Relaxed structures from a DFT study of the etch step (*O)2SiF2 + H2O(g) + H2O(g) → (*O)SiF2(OH) + *OH + H2O(g) (H2O breaking the Si-O back bond, with a second H2O as the proton's relay; once the site has reacted with 1 HF) on amorphous SiO2 with 4.1 OH per nm²

They can include metastable forms, forms that only their symmetry keeps from distorting, and reference structures, such as a clean host or a free molecule. Many lattices were held, and may come from another functional. Learned potentials proposed many of the starting structures, and made any amorphous part.

A slab (2 F, 14 H, 60 O and 29 Si atoms), relaxed in r2SCAN+rVV10 with the first 34 atoms held:
105
Lattice="12.0481 0 0 -0.1842 12.0409 0 0 0 25" pbc="T T F"
H 6.495 8.504 6
H 1.397 2.37 6.221
H 5.891 4.253 6.189
H 11.44 11.547 6.235
O 0.269 11.591 6.618
O 0.771 2.226 6.933
O 8.161 3.645 7.092
H 10.633 4.226 7.212
Si 6.606 3.958 7.436
Si 6.571 8.685 7.449
Si 0.771 0.764 7.654
O 7.192 10.182 7.744
H 2.94 4.14 7.884
Si 9.444 3.98 8.027
O 5.941 2.668 8.148
O 7.549 7.546 8.092
O 5.076 8.57 8.086
O 2.237 0.405 8.21
O 6.488 5.182 8.481
O 9.145 0.083 8.704
O 11.695 0.874 8.784
O 9.067 5.368 8.81
O 3.884 10.753 8.875
O 9.703 2.679 8.951
Si 7.654 6.183 8.968
Si 7.948 10.878 9.001
Si 3.326 0.06 9.347
Si 10.2 1.178 9.301
Si 4.285 9.267 9.312
O 8.806 9.659 9.647
O 2.968 8.441 9.835
O 6.863 11.426 10.101
O 5.329 9.28 10.562
O 2.308 11.819 10.685
Si 2.967 4.262 9.349
O 2.972 5.862 9.486
Si 5.355 2.512 9.643
O 4.478 1.151 9.66
O 4.341 3.711 10.005
O 1.746 3.55 10.175
O 7.366 6.446 10.547
O 6.631 2.634 10.621
Si 2.864 7.016 10.582
O 10.262 1.021 10.904
Si 9.26 9.539 11.204
O 1.451 6.78 11.341
O 10.815 9.881 11.396
O 4.171 7.025 11.559
Si 1.304 3.229 11.714
Si 7.14 11.561 11.716
O 9.075 3.144 11.848
O 11.741 3.055 11.756
O 8.987 8.059 11.784
Si 4.967 8.411 11.911
Si 10.395 2.194 12.021
Si 7.543 2.573 11.96
Si 7.669 7.143 11.967
O 8.381 10.591 12.055
Si 2.054 0.254 12.157
O 7.72 0.995 12.221
O 2.04 1.88 12.262
O 0.366 11.755 12.312
O 6.415 8.029 12.5
O 1.712 4.507 12.651
Si 11.637 10.394 12.686
O 5.934 11.176 12.736
Si 1.228 6.056 12.778
O 3.968 9.226 12.87
O 0.581 9.186 13.088
O 6.81 3.33 13.184
O 7.948 6.092 13.177
H 7.079 4.253 13.311
O 11.741 6.097 13.331
O 2.791 11.59 13.289
O 10.444 1.513 13.479
O 2.04 7.024 13.817
O 10.659 10.851 13.898
Si 3.414 10.258 13.987
Si 1.284 8.391 14.324
Si 6.017 11.32 14.374
Si 10.726 0.306 14.532
O 6.275 0.845 14.775
Si 8.196 6.49 14.758
Si 11.322 6.503 14.861
O 9.756 6.829 14.942
O 2.353 9.444 14.921
O 4.636 10.703 14.935
O 7.255 10.48 14.991
H 7.333 8.607 15.138
H 8.063 11 15.209
O 0.084 0.591 15.293
O 7.249 7.651 15.315
O 0.103 7.851 15.305
O 9.439 0.207 15.525
H 0.317 1.498 15.503
O 7.816 5.137 15.609
H 9.034 1.066 15.768
F 5.469 3.134 15.801
H 8.136 3.383 15.782
O 11.711 5.227 15.788
Si 6.459 1.916 15.946
O 7.982 2.451 16.044
H 6.96 5.186 16.052
H 11.638 5.316 16.741
F 6.112 1.214 17.314

A slab (2 F, 14 H, 60 O and 29 Si atoms), relaxed in r2SCAN+rVV10 with the first 34 atoms held:
105
Lattice="12.0481 0 0 -0.1842 12.0409 0 0 0 25" pbc="T T F"
H 6.495 8.504 6
H 1.397 2.37 6.221
H 5.891 4.253 6.189
H 11.44 11.547 6.236
O 0.269 11.59 6.618
O 0.771 2.226 6.933
O 8.161 3.645 7.092
H 10.634 4.226 7.212
Si 6.606 3.958 7.436
Si 6.571 8.685 7.449
Si 0.771 0.764 7.654
O 7.192 10.182 7.744
H 2.94 4.14 7.884
Si 9.444 3.98 8.027
O 5.941 2.668 8.148
O 7.549 7.546 8.092
O 5.076 8.57 8.086
O 2.237 0.405 8.21
O 6.488 5.182 8.481
O 9.145 0.083 8.704
O 11.695 0.874 8.784
O 9.067 5.368 8.81
O 3.884 10.753 8.875
O 9.703 2.679 8.951
Si 7.654 6.183 8.968
Si 7.948 10.878 9
Si 3.326 0.06 9.346
Si 10.2 1.178 9.301
Si 4.285 9.267 9.312
O 8.806 9.659 9.647
O 2.968 8.441 9.835
O 6.863 11.426 10.101
O 5.329 9.28 10.562
O 2.308 11.819 10.685
Si 2.955 4.268 9.35
O 2.979 5.866 9.495
Si 5.347 2.515 9.645
O 4.482 1.148 9.659
O 4.324 3.705 10.004
O 1.724 3.575 10.18
O 7.339 6.469 10.526
Si 2.871 7.021 10.589
O 6.599 2.648 10.66
O 10.27 1.046 10.906
Si 9.251 9.516 11.203
O 1.453 6.794 11.344
O 10.794 9.908 11.402
O 4.171 7.037 11.574
Si 1.291 3.247 11.722
Si 7.139 11.534 11.712
O 11.728 3.073 11.783
O 9.013 8.027 11.753
O 9.05 3.154 11.897
Si 4.993 8.41 11.923
Si 10.383 2.207 12.037
Si 7.539 2.537 11.971
Si 7.687 7.121 11.956
Si 2.047 0.27 12.149
O 8.338 10.523 12.075
O 7.798 0.957 12.155
O 2.041 1.895 12.245
O 0.352 11.783 12.301
O 6.44 8.015 12.512
O 1.706 4.524 12.66
Si 11.628 10.421 12.679
O 5.923 11.238 12.747
Si 1.218 6.074 12.78
O 4.015 9.239 12.9
O 8.005 6.018 13.074
O 0.58 9.218 13.076
O 6.73 3.093 13.258
O 11.74 6.119 13.341
O 2.777 11.596 13.278
O 10.424 1.507 13.49
O 2.032 7.043 13.823
H 7.224 3.65 13.907
O 10.668 10.891 13.911
Si 3.428 10.283 13.987
H 6.34 1.635 14.189
Si 1.272 8.414 14.313
Si 6.018 11.387 14.392
Si 10.825 0.356 14.544
Si 8.258 6.106 14.679
O 6.376 0.901 14.842
Si 11.311 6.505 14.886
O 2.347 9.469 14.911
O 4.619 10.788 14.944
O 9.727 6.734 14.953
O 7.189 10.475 15.042
O 8.104 4.536 15.071
H 8.078 10.848 15.111
O 0.211 0.796 15.16
O 0.079 7.883 15.284
H 7.193 7.953 15.409
O 7.158 6.99 15.458
O 9.676 0.265 15.697
H 0.555 0.34 15.931
H 8.208 4.115 15.934
O 11.634 5.305 15.922
H 7.285 1.752 16.066
H 0.492 5.1 16.163
O 7.993 2.146 16.626
Si 9.163 1.105 16.983
F 10.358 1.915 17.606
F 8.702 0.043 18.047

A slab (2 F, 14 H, 60 O and 29 Si atoms), relaxed in r2SCAN+rVV10 with the first 34 atoms held:
105
Lattice="12.0481 0 0 -0.1842 12.0409 0 0 0 25" pbc="T T F"
H 6.495 8.504 6
H 1.397 2.37 6.221
H 5.891 4.253 6.189
H 11.44 11.547 6.235
O 0.269 11.591 6.618
O 0.771 2.226 6.933
O 8.161 3.645 7.092
H 10.633 4.226 7.212
Si 6.606 3.958 7.436
Si 6.571 8.685 7.449
Si 0.771 0.764 7.654
O 7.192 10.182 7.744
H 2.94 4.14 7.884
Si 9.444 3.98 8.027
O 5.941 2.668 8.148
O 7.549 7.546 8.092
O 5.076 8.57 8.086
O 2.237 0.405 8.21
O 6.488 5.182 8.481
O 9.145 0.083 8.704
O 11.695 0.874 8.784
O 9.067 5.368 8.81
O 3.884 10.753 8.875
O 9.703 2.679 8.951
Si 7.654 6.183 8.968
Si 7.948 10.878 9.001
Si 3.326 0.06 9.347
Si 10.2 1.178 9.301
Si 4.285 9.267 9.312
O 8.806 9.659 9.647
O 2.968 8.441 9.835
O 6.863 11.426 10.101
O 5.329 9.28 10.562
O 2.308 11.819 10.685
Si 2.955 4.268 9.35
O 2.976 5.866 9.496
Si 5.348 2.515 9.644
O 4.482 1.149 9.66
O 4.327 3.706 10.003
O 1.726 3.571 10.18
O 7.338 6.47 10.525
Si 2.869 7.022 10.59
O 6.602 2.647 10.657
O 10.27 1.045 10.906
Si 9.254 9.517 11.201
O 1.451 6.795 11.346
O 10.797 9.908 11.397
O 4.171 7.037 11.572
Si 1.293 3.246 11.722
Si 7.14 11.533 11.712
O 11.729 3.073 11.784
O 9.015 8.027 11.752
O 9.052 3.152 11.901
Si 4.993 8.409 11.922
Si 10.385 2.206 12.038
Si 7.54 2.536 11.971
Si 7.688 7.123 11.955
Si 2.049 0.27 12.15
O 8.34 10.523 12.074
O 7.796 0.957 12.156
O 2.042 1.895 12.247
O 0.355 11.782 12.303
O 6.44 8.015 12.512
O 1.708 4.525 12.658
Si 11.629 10.419 12.676
O 5.924 11.234 12.748
Si 1.218 6.073 12.781
O 4.015 9.238 12.899
O 8.008 6.019 13.072
O 0.581 9.216 13.073
O 6.729 3.094 13.256
O 11.741 6.117 13.346
O 2.781 11.596 13.277
O 10.429 1.504 13.491
O 2.033 7.043 13.825
H 7.225 3.65 13.905
O 10.666 10.887 13.906
Si 3.429 10.282 13.987
H 6.334 1.63 14.188
Si 1.273 8.415 14.311
Si 6.02 11.384 14.392
Si 10.821 0.35 14.543
Si 8.26 6.103 14.677
O 6.375 0.898 14.843
Si 11.313 6.508 14.89
O 2.348 9.47 14.91
O 4.621 10.784 14.944
O 9.728 6.731 14.954
O 7.192 10.475 15.042
O 8.107 4.533 15.067
H 8.078 10.854 15.12
O 0.204 0.783 15.171
O 0.079 7.887 15.284
H 7.184 7.947 15.395
O 7.158 6.985 15.458
O 9.663 0.258 15.688
H 8.208 4.11 15.929
O 11.646 5.315 15.931
H 0.527 0.343 15.961
H 7.279 1.765 16.058
H 0.5 5.167 16.222
O 7.992 2.157 16.614
Si 9.153 1.106 16.971
F 10.356 1.906 17.591
F 8.676 0.049 18.033
